Relaxed crystal structures

Pb23CrSn8Te32 (Cm), relaxed in r2SCAN+rVV10:
{"group": "Cm", "cell": {"a": 18.237, "b": 18.191, "c": 12.874, "beta": 90.16}, "sites": [["Pb", "2a", 0, 0, 0], ["Pb", "2a", 0.0002, 0, 0.5001], ["Pb", "2a", 0.5002, 0, 0.0018], ["Pb", "4b", 0.1252, 0.3748, 0.252], ["Pb", "4b", 0.1249, 0.375, 0.7501], ["Pb", "4b", 0.1255, 0.1255, 0.2513], ["Pb", "4b", 0.1256, 0.1256, 0.7507], ["Pb", "4b", 0.25, 0.2499, 0], ["Pb", "4b", 0.2501, 0.25, 0.5001], ["Pb", "4b", 0.3755, 0.3755, 0.7508], ["Pb", "4b", 0.376, 0.124, 0.2526], ["Pb", "4b", 0.3762, 0.1237, 0.7496], ["Pb", "4b", 0.3756, 0.3755, 0.2512], ["Cr", "2a", 0.5019, 0, 0.4995], ["Sn", "2a", 0.245, 0, 0.006], ["Sn", "2a", 0.2467, 0, 0.506], ["Sn", "2a", 0.7431, 0, 0.5061], ["Sn", "2a", 0.7449, 0, 0.0061], ["Sn", "4b", 0.495, 0.2483, 0.506], ["Sn", "4b", 0.4948, 0.2499, 0.006], ["Te", "2a", 0.0025, 0, 0.2487], ["Te", "2a", 0.0025, 0, 0.7485], ["Te", "2a", 0.252, 0, 0.246], ["Te", "2a", 0.252, 0, 0.7461], ["Te", "2a", 0.5025, 0, 0.2663], ["Te", "2a", 0.5025, 0, 0.7301], ["Te", "2a", 0.752, 0, 0.246], ["Te", "2a", 0.752, 0, 0.7458], ["Te", "4b", 0.002, 0.2501, 0.246], ["Te", "4b", 0.002, 0.2501, 0.746], ["Te", "4b", 0.1211, 0.3836, 0.4991], ["Te", "4b", 0.1283, 0.3769, 0.9991], ["Te", "4b", 0.1291, 0.1235, 0.4991], ["Te", "4b", 0.1287, 0.1234, 0.9991], ["Te", "4b", 0.2525, 0.25, 0.2493], ["Te", "4b", 0.2525, 0.2499, 0.7479], ["Te", "4b", 0.3791, 0.126, 0.9991], ["Te", "4b", 0.3787, 0.3724, 0.4991], ["Te", "4b", 0.3786, 0.3733, 0.9991], ["Te", "4b", 0.3863, 0.1182, 0.4992]]}

Pb23FeSn8Te32 (Cm), relaxed in r2SCAN+rVV10:
{"group": "Cm", "cell": {"a": 18.293, "b": 18.184, "c": 12.88, "beta": 90.27}, "sites": [["Pb", "2a", 0, 0, 0], ["Pb", "2a", 0.0004, 0, 0.4997], ["Pb", "2a", 0.4998, 0, 0.5177], ["Pb", "4b", 0.1253, 0.3751, 0.2495], ["Pb", "4b", 0.1259, 0.1258, 0.2503], ["Pb", "4b", 0.1259, 0.1255, 0.7512], ["Pb", "4b", 0.126, 0.3746, 0.7525], ["Pb", "4b", 0.2455, 0.2547, 0.0004], ["Pb", "4b", 0.2499, 0.2504, 0.5003], ["Pb", "4b", 0.3765, 0.1234, 0.2491], ["Pb", "4b", 0.3757, 0.1246, 0.7528], ["Pb", "4b", 0.3761, 0.3755, 0.2504], ["Pb", "4b", 0.3763, 0.3755, 0.751], ["Fe", "2a", 0.4855, 0, 0.0072], ["Sn", "2a", 0.2449, 0, 0.5054], ["Sn", "2a", 0.2462, 0, 0.0054], ["Sn", "2a", 0.7437, 0, 0.0054], ["Sn", "2a", 0.7452, 0, 0.5054], ["Sn", "4b", 0.495, 0.2475, 0.0049], ["Sn", "4b", 0.4951, 0.2499, 0.5052], ["Te", "2a", 0.0037, 0, 0.248], ["Te", "2a", 0.0037, 0, 0.7481], ["Te", "2a", 0.253, 0, 0.2455], ["Te", "2a", 0.2532, 0, 0.7453], ["Te", "2a", 0.5038, 0, 0.2212], ["Te", "2a", 0.5036, 0, 0.7697], ["Te", "2a", 0.7534, 0, 0.245], ["Te", "2a", 0.7535, 0, 0.745], ["Te", "4b", 0.0032, 0.2504, 0.2453], ["Te", "4b", 0.0034, 0.2503, 0.7452], ["Te", "4b", 0.1257, 0.3816, 0.9984], ["Te", "4b", 0.1292, 0.3776, 0.4983], ["Te", "4b", 0.13, 0.1234, 0.4985], ["Te", "4b", 0.1302, 0.1232, 0.9985], ["Te", "4b", 0.2537, 0.2499, 0.2477], ["Te", "4b", 0.2537, 0.25, 0.7489], ["Te", "4b", 0.3805, 0.126, 0.4987], ["Te", "4b", 0.3805, 0.3712, 0.9983], ["Te", "4b", 0.38, 0.373, 0.4983], ["Te", "4b", 0.3885, 0.1174, 0.9984]]}

Pb24CuSn7Te32 (R3m), relaxed in r2SCAN+rVV10:
{"group": "R3m", "cell": {"a": 18.2, "c": 22.539}, "sites": [["Pb", "9b", 0.0832, 0.9168, 0], ["Pb", "9b", 0.0828, 0.9172, 0.4992], ["Pb", "9b", 0.2494, 0.7506, 0.3327], ["Pb", "9b", 0.2501, 0.7499, 0.8337], ["Pb", "18c", 0, 0.2468, 0.3327], ["Pb", "18c", 0.0006, 0.2511, 0.8327], ["Cu", "3a", 0, 0, 0.2676], ["Sn", "3a", 0, 0, 0.8254], ["Sn", "9b", 0.1673, 0.8327, 0.1586], ["Sn", "9b", 0.167, 0.833, 0.6589], ["Te", "3a", 0, 0, 0.0851], ["Te", "3a", 0, 0, 0.586], ["Te", "9b", 0.0805, 0.9195, 0.2546], ["Te", "9b", 0.0821, 0.9179, 0.753], ["Te", "9b", 0.1666, 0.8334, 0.419], ["Te", "9b", 0.1665, 0.8335, 0.9188], ["Te", "9b", 0.2478, 0.7522, 0.0878], ["Te", "9b", 0.249, 0.751, 0.5862], ["Te", "18c", 0.0018, 0.2511, 0.0857], ["Te", "18c", 0.0022, 0.2515, 0.5866]]}

Pb23Sn8NbTe32 (Cm), relaxed in r2SCAN+rVV10:
{"group": "Cm", "cell": {"a": 18.25, "b": 18.194, "c": 12.886, "beta": 90.21}, "sites": [["Pb", "2a", 0, 0, 0], ["Pb", "2a", 0.0003, 0, 0.4998], ["Pb", "2a", 0.4999, 0, 0.504], ["Pb", "4b", 0.1252, 0.3753, 0.2506], ["Pb", "4b", 0.1259, 0.1254, 0.7511], ["Pb", "4b", 0.1259, 0.1255, 0.2507], ["Pb", "4b", 0.1258, 0.3748, 0.7511], ["Pb", "4b", 0.2478, 0.2516, 0.0003], ["Pb", "4b", 0.2501, 0.25, 0.5], ["Pb", "4b", 0.3762, 0.1243, 0.7525], ["Pb", "4b", 0.376, 0.3753, 0.2509], ["Pb", "4b", 0.3761, 0.3754, 0.7508], ["Pb", "4b", 0.3766, 0.1238, 0.2497], ["Sn", "2a", 0.2454, 0, 0.5062], ["Sn", "2a", 0.2472, 0, 0.0062], ["Sn", "2a", 0.745, 0, 0.0061], ["Sn", "2a", 0.7456, 0, 0.506], ["Sn", "4b", 0.4948, 0.2484, 0.0061], ["Sn", "4b", 0.4954, 0.2499, 0.506], ["Nb", "2a", 0.5014, 0, 0.9994], ["Te", "2a", 0.003, 0, 0.2479], ["Te", "2a", 0.003, 0, 0.7482], ["Te", "2a", 0.2527, 0, 0.2452], ["Te", "2a", 0.2527, 0, 0.7452], ["Te", "2a", 0.5031, 0, 0.2314], ["Te", "2a", 0.5033, 0, 0.7634], ["Te", "2a", 0.7528, 0, 0.2449], ["Te", "2a", 0.7528, 0, 0.7451], ["Te", "4b", 0.0027, 0.2502, 0.2451], ["Te", "4b", 0.0027, 0.2502, 0.7452], ["Te", "4b", 0.122, 0.3846, 0.9983], ["Te", "4b", 0.1293, 0.1234, 0.4986], ["Te", "4b", 0.1288, 0.3771, 0.4984], ["Te", "4b", 0.1297, 0.1233, 0.9986], ["Te", "4b", 0.253, 0.25, 0.2473], ["Te", "4b", 0.2531, 0.25, 0.7491], ["Te", "4b", 0.379, 0.372, 0.9985], ["Te", "4b", 0.3791, 0.3732, 0.4986], ["Te", "4b", 0.3796, 0.1261, 0.4985], ["Te", "4b", 0.3876, 0.1179, 0.9985]]}

Pb23CoSn8Te32 (Cm), relaxed in r2SCAN+rVV10:
{"group": "Cm", "cell": {"a": 18.298, "b": 18.179, "c": 12.902, "beta": 90.39}, "sites": [["Pb", "2a", 0, 0, 0], ["Pb", "2a", 0.0007, 0, 0.5001], ["Pb", "2a", 0.5003, 0, 0.5134], ["Pb", "4b", 0.1255, 0.3753, 0.2499], ["Pb", "4b", 0.1261, 0.1256, 0.251], ["Pb", "4b", 0.1262, 0.1257, 0.7513], ["Pb", "4b", 0.126, 0.3751, 0.7515], ["Pb", "4b", 0.2446, 0.2563, 0.0005], ["Pb", "4b", 0.2503, 0.2504, 0.501], ["Pb", "4b", 0.376, 0.1243, 0.2511], ["Pb", "4b", 0.3763, 0.3754, 0.2507], ["Pb", "4b", 0.3765, 0.3752, 0.751], ["Pb", "4b", 0.3766, 0.1237, 0.7527], ["Co", "2a", 0.4748, 0, 0.0265], ["Sn", "2a", 0.2452, 0, 0.5068], ["Sn", "2a", 0.2458, 0, 0.0067], ["Sn", "2a", 0.7444, 0, 0.0063], ["Sn", "2a", 0.7454, 0, 0.5061], ["Sn", "4b", 0.4953, 0.2497, 0.5067], ["Sn", "4b", 0.4965, 0.2476, 0.0069], ["Te", "2a", 0.0037, 0, 0.2476], ["Te", "2a", 0.0038, 0, 0.7478], ["Te", "2a", 0.253, 0, 0.2447], ["Te", "2a", 0.2531, 0, 0.7448], ["Te", "2a", 0.5037, 0, 0.2272], ["Te", "2a", 0.5042, 0, 0.756], ["Te", "2a", 0.7536, 0, 0.2438], ["Te", "2a", 0.7538, 0, 0.7439], ["Te", "4b", 0.0033, 0.2505, 0.2445], ["Te", "4b", 0.0035, 0.2504, 0.7444], ["Te", "4b", 0.1262, 0.3811, 0.9978], ["Te", "4b", 0.1299, 0.1234, 0.4983], ["Te", "4b", 0.1296, 0.1237, 0.9984], ["Te", "4b", 0.1296, 0.3772, 0.4973], ["Te", "4b", 0.2536, 0.2501, 0.2475], ["Te", "4b", 0.2542, 0.2496, 0.7487], ["Te", "4b", 0.38, 0.1264, 0.4985], ["Te", "4b", 0.38, 0.3731, 0.4981], ["Te", "4b", 0.3806, 0.371, 0.9982], ["Te", "4b", 0.3895, 0.1158, 0.9984]]}

Pb24NiSn7Te32 (R3m), relaxed in r2SCAN+rVV10:
{"group": "R3m", "cell": {"a": 18.223, "c": 22.482}, "sites": [["Pb", "9b", 0.0833, 0.9167, 0], ["Pb", "9b", 0.0831, 0.9169, 0.4989], ["Pb", "9b", 0.2499, 0.7501, 0.3324], ["Pb", "9b", 0.2496, 0.7504, 0.8327], ["Pb", "18c", 0.0004, 0.2485, 0.8324], ["Pb", "18c", 0.0007, 0.2506, 0.3323], ["Ni", "3a", 0, 0, 0.8042], ["Sn", "3a", 0, 0, 0.3267], ["Sn", "9b", 0.1667, 0.8333, 0.1599], ["Sn", "9b", 0.1687, 0.8313, 0.6582], ["Te", "3a", 0, 0, 0.0856], ["Te", "3a", 0, 0, 0.585], ["Te", "9b", 0.075, 0.925, 0.759], ["Te", "9b", 0.0821, 0.9179, 0.2528], ["Te", "9b", 0.1665, 0.8335, 0.9187], ["Te", "9b", 0.1668, 0.8332, 0.4184], ["Te", "9b", 0.2487, 0.7513, 0.086], ["Te", "9b", 0.2489, 0.7511, 0.5864], ["Te", "18c", 0.0023, 0.2515, 0.0864], ["Te", "18c", 0.0033, 0.2522, 0.5858]]}

Pb23Sn8VTe32 (Cm), relaxed in r2SCAN+rVV10:
{"group": "Cm", "cell": {"a": 18.245, "b": 18.191, "c": 12.886, "beta": 90.22}, "sites": [["Pb", "2a", 0, 0, 0], ["Pb", "2a", 0.0001, 0, 0.4998], ["Pb", "2a", 0.5001, 0, 0.5043], ["Pb", "4b", 0.125, 0.3753, 0.2503], ["Pb", "4b", 0.1255, 0.3748, 0.7517], ["Pb", "4b", 0.1259, 0.1256, 0.2506], ["Pb", "4b", 0.1258, 0.1255, 0.7513], ["Pb", "4b", 0.2483, 0.2514, 0.0001], ["Pb", "4b", 0.2501, 0.2498, 0.4999], ["Pb", "4b", 0.3762, 0.1239, 0.753], ["Pb", "4b", 0.3758, 0.3754, 0.2509], ["Pb", "4b", 0.3759, 0.3755, 0.7511], ["Pb", "4b", 0.3768, 0.1234, 0.2493], ["Sn", "2a", 0.2453, 0, 0.5062], ["Sn", "2a", 0.2474, 0, 0.0062], ["Sn", "2a", 0.7438, 0, 0.0064], ["Sn", "2a", 0.7453, 0, 0.5063], ["Sn", "4b", 0.495, 0.2478, 0.0062], ["Sn", "4b", 0.4951, 0.2498, 0.5062], ["V", "2a", 0.502, 0, 0.9992], ["Te", "2a", 0.003, 0, 0.2478], ["Te", "2a", 0.003, 0, 0.7481], ["Te", "2a", 0.2526, 0, 0.2449], ["Te", "2a", 0.2526, 0, 0.745], ["Te", "2a", 0.5033, 0, 0.229], ["Te", "2a", 0.5032, 0, 0.7642], ["Te", "2a", 0.7526, 0, 0.2447], ["Te", "2a", 0.7526, 0, 0.7449], ["Te", "4b", 0.0026, 0.2501, 0.2448], ["Te", "4b", 0.0026, 0.2501, 0.745], ["Te", "4b", 0.1214, 0.3843, 0.9984], ["Te", "4b", 0.1293, 0.1233, 0.4984], ["Te", "4b", 0.1288, 0.3771, 0.4984], ["Te", "4b", 0.1297, 0.1234, 0.9984], ["Te", "4b", 0.2531, 0.2499, 0.247], ["Te", "4b", 0.2531, 0.2499, 0.749], ["Te", "4b", 0.3788, 0.372, 0.9984], ["Te", "4b", 0.3791, 0.3731, 0.4984], ["Te", "4b", 0.3798, 0.1261, 0.4984], ["Te", "4b", 0.3883, 0.1169, 0.9984]]}

Pb23TiSn8Te32 (Cm), relaxed in r2SCAN+rVV10:
{"group": "Cm", "cell": {"a": 18.257, "b": 18.204, "c": 12.892, "beta": 90.2}, "sites": [["Pb", "2a", 0, 0, 0], ["Pb", "2a", 0, 0, 0.4999], ["Pb", "2a", 0.5, 0, 0.502], ["Pb", "4b", 0.1255, 0.1254, 0.7511], ["Pb", "4b", 0.125, 0.375, 0.2506], ["Pb", "4b", 0.125, 0.3747, 0.7517], ["Pb", "4b", 0.1257, 0.1255, 0.2507], ["Pb", "4b", 0.2489, 0.2509, 0.9999], ["Pb", "4b", 0.25, 0.2499, 0.4998], ["Pb", "4b", 0.3755, 0.3756, 0.751], ["Pb", "4b", 0.3764, 0.1238, 0.2494], ["Pb", "4b", 0.3758, 0.1242, 0.7522], ["Pb", "4b", 0.3755, 0.3755, 0.251], ["Ti", "2a", 0.5011, 0, 0.9992], ["Sn", "2a", 0.245, 0, 0.5061], ["Sn", "2a", 0.2467, 0, 0.0059], ["Sn", "2a", 0.7434, 0, 0.0067], ["Sn", "2a", 0.745, 0, 0.5065], ["Sn", "4b", 0.4946, 0.2487, 0.0064], ["Sn", "4b", 0.4949, 0.2499, 0.5062], ["Te", "2a", 0.003, 0, 0.2477], ["Te", "2a", 0.0029, 0, 0.748], ["Te", "2a", 0.2527, 0, 0.2447], ["Te", "2a", 0.2525, 0, 0.7448], ["Te", "2a", 0.5032, 0, 0.233], ["Te", "2a", 0.5028, 0, 0.7616], ["Te", "2a", 0.7524, 0, 0.7448], ["Te", "2a", 0.7526, 0, 0.2448], ["Te", "4b", 0.0025, 0.25, 0.7448], ["Te", "4b", 0.0026, 0.25, 0.2449], ["Te", "4b", 0.1225, 0.3833, 0.9986], ["Te", "4b", 0.1293, 0.1233, 0.4983], ["Te", "4b", 0.1289, 0.377, 0.4985], ["Te", "4b", 0.1297, 0.1232, 0.9984], ["Te", "4b", 0.253, 0.25, 0.2471], ["Te", "4b", 0.2529, 0.25, 0.7485], ["Te", "4b", 0.379, 0.3723, 0.9985], ["Te", "4b", 0.3792, 0.3732, 0.4984], ["Te", "4b", 0.3797, 0.1263, 0.4983], ["Te", "4b", 0.3866, 0.1192, 0.9982]]}
